Relaxed surfaces of AuHg2Rh3Y2 (Pmmm)

Miller indices refer to the conventional cell with roughly a = 8.7 Å, b = 4.3 Å, c = 3.9 Å. A slab's termination, or an adsorbate's site, needn't be the most stable one. Unless it was free, the lattice is the bulk crystal's, which may come from another functional.

A (100) slab (4 Au, 8 Hg, 12 Rh and 8 Y atoms), relaxed in r2SCAN+rVV10:
32
Lattice="5.776 0 0 0.731 5.7295 0 0 0 32.7905" pbc="T T F"
Hg 1.627 1.432 7.747
Au 1.992 4.297 7.847
Rh 2.798 0.012 9.901
Rh 0.456 2.853 9.901
Y 3.434 2.867 9.854
Y 6.326 5.727 9.854
Hg 1.627 1.432 12.002
Rh 4.515 1.432 12.03
Rh 1.992 4.297 11.998
Hg 4.88 4.297 12.045
Y 3.226 2.874 14.086
Y 0.758 5.72 14.086
Rh 2.9 0.009 14.236
Rh 6.13 2.856 14.236
Hg 1.627 1.432 16.4
Au 4.515 1.432 16.374
Au 1.992 4.297 16.416
Hg 4.88 4.297 16.391
Rh 0.377 2.874 18.555
Rh 3.607 5.72 18.555
Y 5.749 0.009 18.705
Y 3.281 2.856 18.705
Hg 1.627 1.432 20.746
Rh 4.515 1.432 20.793
Rh 1.992 4.297 20.761
Hg 4.88 4.297 20.789
Y 0.181 0.002 22.937
Y 3.073 2.863 22.937
Rh 6.051 2.877 22.89
Rh 3.709 5.718 22.89
Au 4.515 1.432 24.943
Hg 4.88 4.297 25.044

A (100) slab (2 Au, 4 Hg, 6 Rh and 4 Y atoms), relaxed in r2SCAN+rVV10 with the first 8 atoms held:
16
Lattice="3.8171 0 0 0 4.335 0 0 0 30.6122" pbc="T T F"
Rh 1.909 0 12.023
Hg 0 2.167 12.023
Y 0 0 14.096
Rh 1.909 2.167 14.217
Au 1.909 0 16.395
Hg 0 2.167 16.395
Rh 1.909 2.167 18.574
Y 0 0 18.695
Hg 0 2.167 7.545
Au 1.909 0 7.681
Y 0 0 9.888
Rh 1.909 2.167 9.894
Hg 0 2.167 20.74
Rh 1.909 0 20.783
Rh 1.909 2.167 22.731
Y 0 0 22.974

A (211) slab (5 Au, 10 Hg, 15 Rh and 10 Y atoms), relaxed in r2SCAN+rVV10:
40
Lattice="5.776 0 0 -0.731 10.455 0 0 0 25.0093" pbc="T T F"
Hg 4.177 0.802 7.533
Hg 0.903 5.991 7.621
Y 4.978 8.479 7.592
Au 1.293 0.814 7.678
Y 2.581 3.477 7.737
Rh 5.498 3.363 7.86
Rh 3.81 6.086 7.862
Rh 2.18 8.628 7.872
Rh 2.905 1.841 10.101
Y 0.007 1.905 10.124
Rh 1.299 4.419 10.111
Hg 4.167 4.446 10.13
Y 2.493 6.953 10.06
Rh -0.375 7.1 10.116
Hg 0.87 9.681 10.101
Au 3.775 9.686 10.076
Rh 0.358 0.26 12.481
Hg 1.627 2.873 12.505
Rh 4.515 2.873 12.505
Y 0.007 5.389 12.457
Rh 2.896 5.485 12.528
Au 1.261 8.1 12.505
Hg 4.149 8.1 12.505
Y 3.247 0.356 12.552
Rh 1.955 1.326 14.899
Hg 4.863 1.299 14.88
Y 3.246 3.84 14.885
Rh 0.348 3.904 14.908
Hg 1.652 6.519 14.908
Au 4.523 6.514 14.934
Rh 2.897 9.1 14.893
Y 0.03 9.247 14.949
Rh 3.531 2.382 17.149
Rh 0.343 7.573 17.137
Rh 4.488 10.114 17.148
Y 0.672 2.269 17.272
Au 1.961 4.931 17.331
Y 3.321 7.721 17.417
Hg 1.619 10.21 17.388
Hg 4.852 4.943 17.476

A (010) slab (3 Au, 6 Hg, 9 Rh and 6 Y atoms), relaxed in r2SCAN+rVV10 with the first 8 atoms held:
24
Lattice="3.8171 0 0 0 8.7453 0 0 0 26.1374" pbc="T T F"
Hg 0 0 11.985
Rh 1.909 2.178 11.985
Hg 0 4.373 11.985
Rh 1.909 6.567 11.985
Au 1.909 0 14.152
Y 0 2.3 14.152
Rh 1.909 4.373 14.152
Y 0 6.446 14.152
Hg 0 0 7.444
Hg 0 4.373 7.524
Rh 1.909 2.144 7.811
Rh 1.909 6.601 7.811
Au 1.909 0 9.806
Y 0 2.297 9.765
Rh 1.909 4.373 9.842
Y 0 6.448 9.765
Hg 0 0 16.316
Hg 0 4.373 16.272
Rh 1.909 2.177 16.379
Rh 1.909 6.569 16.379
Rh 1.909 4.373 18.271
Au 1.909 0 18.45
Y 0 2.334 18.562
Y 0 6.411 18.562

A (111) slab (8 Au, 16 Hg, 24 Rh and 16 Y atoms), relaxed in r2SCAN+rVV10:
64
Lattice="5.776 0 0 -0.731 18.4051 0 0 0 26.1897" pbc="T T F"
Hg -0.013 5.4 7.965
Rh 1.487 14.521 8.132
Y 2.442 2.964 8.349
Y 4.997 12.458 8.425
Rh 5.44 2.726 8.48
Rh 2.189 12.138 8.648
Hg 4.093 0.298 8.801
Hg 0.877 9.71 8.794
Au 1.24 0.339 8.92
Au 3.8 9.769 8.986
Y 4.976 16.037 9.405
Y 2.471 7.053 9.506
Rh 5.393 7.379 9.724
Rh 2.162 16.314 9.787
Rh 1.336 4.591 10.298
Hg 4.128 4.589 10.326
Rh 3.734 13.839 10.418
Hg 0.834 13.781 10.607
Rh 2.901 2.091 10.943
Y 0.011 2.099 11.039
Rh -0.38 11.29 11.108
Y 2.522 11.338 11.17
Au 3.815 17.878 11.637
Au 1.231 8.766 11.684
Hg 0.886 17.927 11.69
Hg 4.101 8.779 11.777
Rh 2.876 6.253 12.245
Y 0 6.142 12.329
Rh -0.414 15.481 12.41
Y 2.507 15.372 12.5
Hg 1.63 3.696 13.036
Rh 4.517 3.714 12.989
Rh 1.259 12.908 13.201
Hg 4.146 12.925 13.153
Y 3.269 1.249 13.69
Rh 0.414 1.141 13.78
Rh 2.9 10.368 13.945
Y 0 10.479 13.861
Hg 1.675 7.842 14.412
Au 4.545 7.855 14.506
Hg 4.159 17.099 14.499
Au 1.23 17.148 14.552
Y 3.254 5.284 15.02
Rh 0.38 5.331 15.082
Y -0.011 14.523 15.151
Rh 2.875 14.53 15.246
Hg 4.942 2.841 15.583
Rh 2.042 2.782 15.772
Hg 1.648 12.033 15.864
Rh 4.44 12.031 15.892
Rh 3.614 0.307 16.403
Rh 0.383 9.243 16.465
Y 3.305 9.569 16.683
Y 0.8 0.585 16.785
Au 1.976 6.852 17.204
Au 4.536 16.283 17.27
Hg 4.899 6.911 17.396
Hg 1.683 16.324 17.389
Rh 3.587 4.483 17.542
Rh 0.336 13.896 17.709
Y 0.779 4.163 17.765
Y 3.334 13.658 17.841
Rh 4.289 2.1 18.057
Hg 0.013 11.221 18.225
